Relaxed crystal structures

CoS (Fm-3m), relaxed in r2SCAN:
{"group": "Fm-3m", "cell": {"a": 10.127}, "sites": [["Co", "32f", 0.1264, 0.1264, 0.1264], ["S", "8c", 0.25, 0.25, 0.25], ["S", "24e", 0.2442, 0, 0]]}

Co4S5 (I-4), relaxed in r2SCAN:
{"group": "I-4", "cell": {"a": 8.015, "c": 5.141}, "sites": [["Co", "8g", 0.2009, 0.4014, 0.0112], ["S", "8g", 0.1037, 0.2006, 0.2567], ["S", "2d", 0, 0.5, 0.75]]}

Co8S7 (Amm2), relaxed in r2SCAN:
{"group": "Amm2", "cell": {"a": 7.332, "b": 7.296, "c": 10.279}, "sites": [["Co", "4d", 0, 0.2645, 0.108], ["Co", "4e", 0.5, 0.2518, 0.1085], ["Co", "4c", 0.2498, 0, 0.854], ["Co", "4c", 0.2506, 0, 0.3557], ["S", "2b", 0.5, 0, 0.9832], ["S", "2a", 0, 0, 0.4772], ["S", "2b", 0.5, 0, 0.4808], ["S", "8f", 0.2458, 0.2487, 0.2316]]}

BaCoS2 (I-42d), relaxed in r2SCAN:
{"group": "I-42d", "cell": {"a": 7.078, "c": 7.59}, "sites": [["Co", "4a", 0, 0, 0], ["Ba", "4b", 0, 0, 0.5], ["S", "8d", 0.1536, 0.25, 0.125]]}
